Relaxed point defects in Sc8C4N (R-3m)

Each is one defect in a periodic cell, named by the atoms that it adds and removes. Nearby atoms may have rearranged, and its site needn't be the most stable one. Unless it was free, the lattice is the bulk crystal's, which may come from another functional.

One interstitial He atom (C16HeN4Sc32, net moment 2.6 μB), relaxed in r2SCAN with the lattice free:
53
Lattice="6.6362 3.8305 -5.4038 -0.0008 7.6624 5.4038 6.6478 -3.8381 5.4126" pbc="T T T"
C 6.64 3.833 -5.39
N 3.316 1.916 -2.693
N 9.957 1.901 -2.684
N 6.642 7.657 -2.683
Sc 4.932 0.982 -1.271
Sc 5.035 6.717 -1.266
Sc 6.653 9.519 -1.266
Sc 1.731 0.982 -1.247
Sc 11.553 0.964 -1.248
Sc 8.357 1.069 -1.209
Sc 3.332 3.756 -1.247
Sc 6.61 3.824 -1.183
Sc 9.988 3.767 -1.239
Sc 8.236 6.737 -1.201
C 3.329 -0.004 0.02
C 1.661 2.871 0.014
C 4.985 2.864 0.02
C 8.303 2.868 0.018
C 11.62 2.871 0.016
C 3.317 5.741 0.014
C 6.648 5.744 0.041
C 4.978 8.618 0.014
C 8.302 8.608 0.041
C 9.95 5.747 0.061
Sc 3.324 1.911 1.185
Sc 9.996 1.911 1.219
Sc 8.248 4.666 1.246
Sc 6.555 7.707 1.174
Sc 6.617 1.968 1.276
Sc 5.052 4.771 1.285
N 6.648 3.834 2.72
He 8.302 6.699 2.72
Sc 5.048 2.874 4.164
Sc 8.258 2.92 4.156
Sc 6.569 5.636 4.195
Sc 3.31 5.772 4.221
Sc 6.645 -0.006 4.255
Sc 10.05 5.69 4.266
C 6.64 1.909 5.42
C 4.984 4.783 5.422
C 8.302 4.789 5.4
C 6.654 7.65 5.379
C 9.956 7.654 5.4
Sc 6.659 3.795 6.623
Sc 3.4 3.931 6.649
Sc 8.369 6.66 6.641
Sc 6.637 -1.851 6.687
Sc 5.037 0.922 6.712
Sc 8.239 0.922 6.687
Sc 9.952 3.879 6.706
Sc 1.711 6.647 6.688
Sc 4.921 6.693 6.68
Sc 11.569 6.681 6.706

One interstitial O atom (C20N5OSc40, net moment 5.4 μB), relaxed in r2SCAN with the lattice free:
66
Lattice="-6.6132 3.8179 -5.3815 0.0047 -11.4603 -0.0104 -9.938 1.919 5.411" pbc="T T T"
Sc -6.611 -5.656 -4.157
Sc -6.607 0.03 -4.242
Sc -8.212 -2.879 -4.142
Sc -8.31 2.847 -4.15
N -3.327 -9.514 -2.715
N -6.617 -3.799 -2.701
N -9.906 1.915 -2.688
Sc -1.732 -10.44 -1.283
Sc -3.329 -7.688 -1.259
Sc -11.624 -4.72 -1.252
Sc -8.21 -4.701 -1.254
Sc -5.022 -4.72 -1.261
Sc -1.585 -4.701 -1.281
Sc -13.257 -1.978 -1.258
Sc -8.345 1.022 -1.258
Sc -6.626 -7.629 -1.161
Sc -9.916 -1.874 -1.158
Sc -6.622 -1.942 -1.246
Sc -3.288 -1.882 -1.201
Sc -11.529 1.036 -1.238
Sc -4.929 1.015 -1.243
Sc -9.951 3.771 -1.237
Sc -13.294 3.876 -1.241
C -8.277 -8.574 0.01
C -4.974 -8.575 0
C -1.668 -8.573 -0.01
C -13.242 -5.708 -0.007
C -9.925 -5.698 -0.004
C -6.621 -5.7 0.005
C -3.31 -5.708 -0.011
C -14.901 -2.849 0.003
C -11.586 -2.84 0.004
C -8.27 -2.831 0.005
C -4.952 -2.843 -0.011
C -1.646 -2.842 -0.022
C -13.246 0.019 0.012
C -9.929 0.029 0.015
C -6.606 0.015 0.016
C -3.312 0.022 -0.006
C -14.894 2.895 -0.002
C -11.588 2.89 0.009
Sc -3.332 -9.535 1.18
Sc -11.642 -6.716 1.246
Sc -13.255 -3.806 1.166
Sc -6.621 -3.773 1.184
Sc -3.291 -3.728 1.238
Sc -6.682 -9.499 1.309
Sc -8.229 -6.678 1.259
Sc -5.035 -6.716 1.259
Sc -9.914 -3.701 1.266
Sc -14.961 -0.978 1.262
Sc -11.547 -0.96 1.26
Sc -4.888 -0.976 1.262
Sc -8.33 -0.888 1.314
Sc -9.882 1.905 1.259
Sc -13.225 2.009 1.255
Sc -14.831 4.759 1.276
N -6.625 -7.611 2.692
N -9.933 -1.886 2.698
O -8.281 0.981 2.7
Sc -8.229 -8.609 4.075
Sc -8.329 -2.82 4.131
Sc -9.876 0.001 4.08
Sc -9.937 -5.725 4.205
C -9.952 -9.512 5.374
C -9.937 -3.798 5.385

One interstitial S atom (C20N5SSc40, net moment 5.4 μB), relaxed in r2SCAN with the lattice free:
66
Lattice="-6.6362 3.8289 -5.4234 -0.0065 -11.516 -0.0128 -9.9762 1.9198 5.454" pbc="T T T"
Sc -6.627 -0.019 -4.275
Sc -6.598 -5.703 -4.218
Sc -8.223 -2.94 -4.183
Sc -8.341 2.795 -4.227
S -8.297 -6.738 -2.721
N -6.6 -3.777 -2.728
N -9.988 1.817 -2.701
Sc -1.717 -10.514 -1.304
Sc -3.326 -7.733 -1.293
Sc -5.048 -4.789 -1.263
Sc -1.587 -4.795 -1.288
Sc -6.639 -2.009 -1.253
Sc -4.919 0.99 -1.277
Sc -6.618 -7.698 -1.154
Sc -11.688 -4.788 -1.249
Sc -8.247 -4.754 -1.202
Sc -13.278 -2.019 -1.247
Sc -9.961 -1.94 -1.154
Sc -3.325 -1.942 -1.198
Sc -11.551 0.982 -1.239
Sc -8.365 0.981 -1.247
Sc -9.99 3.743 -1.211
Sc -13.277 3.844 -1.177
C -3.32 -0.039 -0.05
C -4.979 -8.652 -0.009
C -1.648 -8.633 -0.047
C -13.285 -5.778 0.006
C -3.316 -5.772 -0.02
C -6.632 -5.749 0.045
C -14.931 -2.887 -0.011
C -11.624 -2.889 0.014
C -8.295 -2.876 0.032
C -4.976 -2.894 -0.003
C -1.657 -2.912 -0.038
C -13.282 -0.02 0.012
C -9.963 -0.024 0.016
C -6.636 -0.016 0.014
C -14.94 2.85 0.01
C -11.633 2.848 0.036
C -8.304 2.845 0.041
C -9.984 -5.753 0.063
Sc -3.34 -9.606 1.136
Sc -13.287 -3.884 1.202
Sc -6.627 -3.846 1.192
Sc -3.313 -3.779 1.247
Sc -9.941 1.909 1.224
Sc -6.632 -9.57 1.275
Sc -11.681 -6.767 1.29
Sc -8.241 -6.79 1.286
Sc -5.033 -6.778 1.271
Sc -9.982 -3.778 1.289
Sc -15.013 -1.022 1.264
Sc -11.563 -1.014 1.265
Sc -8.365 -0.993 1.282
Sc -4.903 -0.999 1.257
Sc -13.286 1.98 1.271
Sc -14.877 4.748 1.274
N -6.626 -7.665 2.719
N -9.964 -1.934 2.724
N -13.302 3.797 2.729
Sc -8.254 -8.618 4.145
Sc -9.987 -5.777 4.224
Sc -8.365 -2.855 4.183
Sc -9.946 -0.09 4.159
C -9.965 -3.844 5.433
C -9.944 1.885 5.385

One interstitial H atom (C20HN5Sc40, net moment 4.4 μB), relaxed in r2SCAN with the lattice free:
66
Lattice="-6.6229 3.8247 -5.3993 0.0044 -11.4696 -0.0022 -9.9432 1.9165 5.413" pbc="T T T"
C -6.61 -7.648 -5.377
C -6.614 -1.908 -5.392
Sc -6.599 0.016 -4.213
Sc -6.6 -5.668 -4.134
Sc -8.217 -2.91 -4.134
Sc -8.327 2.824 -4.13
H -8.271 -6.69 -2.697
N -6.628 -3.838 -2.696
N -9.919 1.928 -2.696
Sc -3.307 -7.715 -1.262
Sc -5.018 -4.754 -1.264
Sc -11.65 -4.742 -1.262
Sc -8.22 -4.734 -1.263
Sc -1.587 -4.744 -1.252
Sc -13.245 -1.975 -1.251
Sc -6.608 -1.983 -1.252
Sc -11.532 0.984 -1.255
Sc -8.329 1 -1.258
Sc -4.908 0.989 -1.262
Sc -9.946 3.758 -1.258
Sc -1.711 -10.48 -1.242
Sc -6.6 -7.655 -1.195
Sc -9.947 -1.927 -1.179
Sc -3.311 -1.906 -1.175
Sc -13.239 3.833 -1.177
C -4.96 -8.602 0.002
C -1.648 -8.607 0.015
C -13.243 -5.732 0.009
C -9.933 -5.732 -0.017
C -6.62 -5.738 -0.012
C -3.301 -5.729 0.005
C -14.906 -2.862 0.011
C -11.593 -2.866 0.013
C -8.275 -2.871 0.003
C -4.962 -2.868 0.003
C -1.649 -2.864 0.004
C -13.245 0.003 0.01
C -9.933 -0.002 0
C -6.623 -0.006 0.002
C -3.304 0.003 0.019
C -14.897 2.872 0.007
C -11.584 2.868 0.01
C -8.276 2.872 -0.008
Sc -3.319 -9.549 1.2
Sc -8.209 -6.724 1.246
Sc -13.251 -3.827 1.198
Sc -6.613 -3.829 1.182
Sc -9.928 1.908 1.176
Sc -6.612 -9.49 1.267
Sc -11.646 -6.72 1.266
Sc -5.016 -6.724 1.269
Sc -9.934 -3.759 1.266
Sc -3.316 -3.752 1.258
Sc -14.958 -0.977 1.275
Sc -11.528 -0.992 1.27
Sc -8.337 -0.991 1.259
Sc -4.906 -0.981 1.271
Sc -13.245 1.981 1.271
Sc -14.84 4.748 1.283
N -13.223 -7.649 2.713
N -6.639 -7.64 2.705
N -9.934 -1.909 2.71
Sc -8.217 -8.568 4.152
Sc -9.94 -5.727 4.244
Sc -8.34 -2.827 4.15
Sc -9.933 -0.06 4.154

One interstitial B atom (BC20N5Sc40, net moment 2.2 μB), relaxed in r2SCAN with the lattice free:
66
Lattice="-6.6631 3.8456 -5.3843 0.0002 -11.54 -0.0025 -9.9952 1.9247 5.3863" pbc="T T T"
C -6.641 -7.699 -5.359
Sc -8.277 -2.917 -4.167
Sc -6.646 0.005 -4.151
Sc -6.687 -5.689 -4.118
Sc -8.385 2.845 -4.088
N -6.706 -3.834 -2.724
N -10.014 1.921 -2.695
B -3.333 -5.771 -1.747
Sc -3.334 -8.002 -1.298
Sc -8.341 -4.779 -1.261
Sc -5.267 -4.661 -1.298
Sc -6.698 -1.944 -1.257
Sc -11.566 0.988 -1.264
Sc -8.378 0.99 -1.26
Sc -6.691 -7.713 -1.185
Sc -11.725 -4.747 -1.23
Sc -13.319 -1.98 -1.239
Sc -10.002 -1.921 -1.203
Sc -3.327 -1.906 -1.181
Sc -4.973 0.935 -1.238
Sc -1.687 0.934 -1.247
Sc -9.972 3.768 -1.246
Sc -13.314 3.848 -1.14
C -3.331 -5.769 -0.243
C -5.012 -8.683 0.015
C -1.651 -8.676 -0.003
C -13.319 -5.781 0.029
C -10.006 -5.768 0.017
C -6.692 -5.781 0.004
C -14.995 -2.878 0.032
C -11.648 -2.873 0.03
C -8.332 -2.884 0.003
C -5.012 -2.87 0.01
C -1.651 -2.866 0.013
C -16.634 0 0.003
C -13.314 -0.008 0.014
C -9.985 0.006 0.003
C -6.671 -0.004 0
C -3.33 -0.009 0.02
C -14.977 2.88 0.008
C -11.652 2.878 -0.004
C -8.331 2.878 0.016
Sc -3.313 -9.629 1.207
Sc -5.065 -6.776 1.231
Sc -6.685 -3.867 1.202
Sc -13.319 -3.839 1.234
Sc -3.331 -3.785 1.224
Sc -10.003 1.928 1.199
Sc -6.672 -9.536 1.269
Sc -11.704 -6.797 1.258
Sc -8.277 -6.77 1.286
Sc -9.97 -3.763 1.259
Sc -15.071 -0.976 1.268
Sc -11.57 -0.968 1.257
Sc -8.389 -0.996 1.254
Sc -4.926 -1.016 1.269
Sc -13.309 1.97 1.285
Sc -14.924 4.739 1.276
N -6.651 -7.709 2.701
N -9.948 -1.899 2.681
N -13.31 3.808 2.681
Sc -11.398 -2.732 4.092
Sc -8.262 -8.601 4.167
Sc -9.962 -5.784 4.199
Sc -8.332 -2.86 4.151
Sc -9.971 -0.025 4.157

One interstitial F atom (C20FN5Sc40, net moment 4.3 μB), relaxed in r2SCAN with the lattice free:
66
Lattice="-6.6305 3.8291 -5.3865 -0.001 -11.496 -0.0049 -9.9602 1.9174 5.4061" pbc="T T T"
Sc -6.653 -0.052 -4.207
Sc -6.647 -5.718 -4.125
Sc -8.235 -2.98 -4.133
Sc -8.387 2.771 -4.106
N -6.635 -3.901 -2.677
N -9.941 1.872 -2.662
N -3.365 1.907 -2.684
Sc -5.064 -4.779 -1.257
Sc -10.072 -1.928 -1.256
Sc -11.574 0.856 -1.308
Sc -3.346 -7.783 -1.234
Sc -11.597 -4.871 -1.174
Sc -8.245 -4.752 -1.238
Sc -1.64 -4.785 -1.232
Sc -6.655 -2.037 -1.217
Sc -3.336 -1.964 -1.158
Sc -13.214 -1.859 -1.24
Sc -1.74 0.942 -1.244
Sc -8.38 0.958 -1.228
Sc -4.922 0.95 -1.245
Sc -10.013 3.675 -1.25
Sc -13.299 3.765 -1.195
Sc -6.644 -7.696 -1.108
C -5.004 -8.661 0.044
C -1.675 -8.669 0.006
C -13.298 -5.791 0
C -9.982 -5.802 0.015
C -6.661 -5.795 0.034
C -3.319 -5.802 0.006
C -0.023 -5.799 0.001
C -14.949 -2.928 -0.007
C -11.641 -2.93 0
C -8.317 -2.911 0.002
C -4.992 -2.91 0.01
C -1.68 -2.92 0.025
C -9.969 -0.043 0.019
C -6.652 -0.036 0.011
C -3.342 -0.037 0.025
C -0.027 -0.04 0.007
C -14.972 2.829 0.03
C -11.645 2.829 0.025
C -8.312 2.834 0.047
C -13.312 -0.04 0.051
Sc -3.358 -9.599 1.22
Sc -8.37 -6.73 1.209
Sc -13.295 -3.854 1.153
Sc -6.652 1.824 1.223
Sc -9.996 1.855 1.222
Sc -11.714 -6.828 1.285
Sc -4.948 -6.623 1.283
Sc -6.583 -3.919 1.31
Sc -9.939 -3.769 1.272
Sc -3.43 -3.833 1.336
Sc -15.008 -1.036 1.273
Sc -11.555 -1.034 1.306
Sc -8.374 -1.049 1.263
Sc -4.951 -1.018 1.283
Sc -13.291 1.917 1.267
Sc -14.891 4.694 1.291
F -6.649 -7.689 2.713
N -5.007 -4.839 2.713
N -10.003 -1.972 2.704
Sc -8.405 -2.869 4.132
Sc -8.371 -8.694 4.21
Sc -9.946 -5.801 4.202
Sc -9.998 -0.109 4.151

One interstitial Al atom (AlC20N5Sc40, net moment 2.3 μB), relaxed in r2SCAN with the lattice free:
66
Lattice="-6.6737 3.8523 -5.4384 -0.0003 -11.5567 0.0004 -10.0075 1.9256 5.4345" pbc="T T T"
C -6.661 -7.704 -5.332
Sc -6.664 0.016 -4.282
Sc -6.662 -5.347 -4.207
Sc -8.322 -2.824 -4.206
Sc -8.691 2.684 -4.225
Al -6.665 -7.696 -3.361
N -6.687 -3.782 -2.718
N -10.054 1.89 -2.725
Sc -3.351 -7.788 -1.27
Sc -11.704 -4.778 -1.29
Sc -5.094 -4.786 -1.271
Sc -13.312 -2.008 -1.277
Sc -6.687 -1.987 -1.313
Sc -3.385 -1.945 -1.276
Sc -11.58 1.004 -1.281
Sc -4.938 1.017 -1.273
Sc -9.964 3.762 -1.252
Sc -1.709 -10.557 -1.233
Sc -8.26 -4.783 -1.243
Sc -9.976 -1.926 -1.196
Sc -8.397 1.005 -1.249
Sc -13.26 3.834 -1.239
Sc -6.663 -7.713 -0.89
C -1.697 -2.926 -0.055
C -1.682 -8.604 -0.031
C -13.265 -5.776 -0.025
C -9.959 -5.79 -0.022
C -3.365 -5.777 -0.044
C -11.661 -2.889 -0.009
C -8.337 -2.885 -0.008
C -5.019 -2.888 -0.03
C -14.981 -2.824 -0.041
C -13.314 0.005 -0.02
C -9.997 -0.007 -0.012
C -6.68 0.027 -0.024
C -3.384 -0.007 -0.043
C -14.96 2.859 -0.046
C -11.639 2.885 -0.01
C -4.954 -8.693 0.094
C -6.664 -5.737 0.102
C -8.359 2.862 0.097
Sc -3.308 -9.648 1.201
Sc -13.32 -3.839 1.172
Sc -10.015 -3.768 1.246
Sc -6.676 -3.808 1.176
Sc -3.371 -3.843 1.21
Sc -5.024 -0.993 1.221
Sc -15.016 -0.897 1.218
Sc -13.276 1.926 1.242
Sc -10.006 1.901 1.227
Sc -14.633 4.614 1.228
Sc -6.659 -9.61 1.343
Sc -11.62 -6.777 1.253
Sc -8.287 -6.786 1.344
Sc -5.024 -6.781 1.323
Sc -11.605 -0.996 1.255
Sc -8.417 -0.995 1.265
N -13.273 -7.72 2.729
N -6.649 -7.685 2.746
N -9.982 -1.941 2.698
Sc -11.606 -2.84 4.103
Sc -8.395 -2.82 4.128
Sc -8.278 -8.633 4.228
Sc -10.025 -5.719 4.198
Sc -9.996 -0.03 4.209
C -10.001 -3.818 5.403

One interstitial Ni atom (C20N5NiSc40, net moment 1.6 μB), relaxed in r2SCAN with the lattice free:
66
Lattice="-6.6752 3.8497 -5.4015 -0.0065 -11.5637 -0.0024 -10.0126 1.9228 5.3997" pbc="T T T"
Sc -6.634 0.004 -4.279
Sc -6.697 -5.769 -4.193
Sc -8.37 2.877 -4.182
Sc -8.131 -3.033 -4.091
C -10.036 -1.937 -3.495
N -6.672 -3.864 -2.725
N -10.003 1.941 -2.716
Sc -3.359 -7.98 -1.372
Sc -5.212 -4.714 -1.354
Sc -8.298 -4.828 -1.265
Sc -13.404 -2.041 -1.251
Sc -6.645 -1.975 -1.273
Sc -10.025 -1.929 -1.279
Sc -4.975 0.94 -1.301
Sc -1.706 0.947 -1.316
Sc -11.62 1.054 -1.283
Sc -8.402 1.053 -1.274
Sc -10.014 3.807 -1.296
Sc -6.69 -7.722 -1.2
Sc -11.795 -4.83 -1.244
Sc -3.323 -1.93 -1.229
Sc -13.344 3.846 -1.241
C -8.341 -2.897 -0.083
C -13.341 -0.017 -0.053
C -10.01 0.008 -0.083
C -15.004 2.876 -0.054
C -8.351 -8.667 -0.021
C -5.019 -8.705 -0.025
C -1.681 -8.7 -0.039
C -13.361 -5.79 0.02
C -10.017 -5.779 -0.037
C -6.691 -5.781 -0.015
Ni -3.339 -5.79 -0.032
C -15.025 -2.913 0.014
C -11.705 -2.911 -0.03
C -5.012 -2.896 -0.024
C -1.64 -2.891 -0.045
C -6.681 -0.01 -0.04
C -3.336 -0.021 -0.04
C -11.678 2.89 -0.031
Sc -3.354 -9.686 1.139
Sc -11.74 -6.828 1.229
Sc -13.357 -3.872 1.196
Sc -9.991 -3.775 1.186
Sc -6.707 -3.837 1.15
Sc -15.056 -0.974 1.206
Sc -11.598 -0.972 1.176
Sc -8.405 -0.993 1.203
Sc -4.966 -0.973 1.241
Sc -10.014 1.922 1.179
Sc -13.342 1.971 1.232
Sc -14.963 4.731 1.214
Sc -5.252 -6.898 1.338
Sc -8.347 -6.783 1.253
Sc -3.315 -3.591 1.324
Sc -6.702 1.943 1.251
N -9.999 -1.935 2.629
N -6.695 -7.724 2.713
N -13.36 3.825 2.653
Sc -11.451 -2.773 4.01
Sc -8.302 -8.66 4.119
Sc -8.339 -2.871 4.075
Sc -9.979 -0.042 4.073
Sc -10.013 -5.806 4.174
C -9.997 -3.861 5.352
C -10.011 1.915 5.368
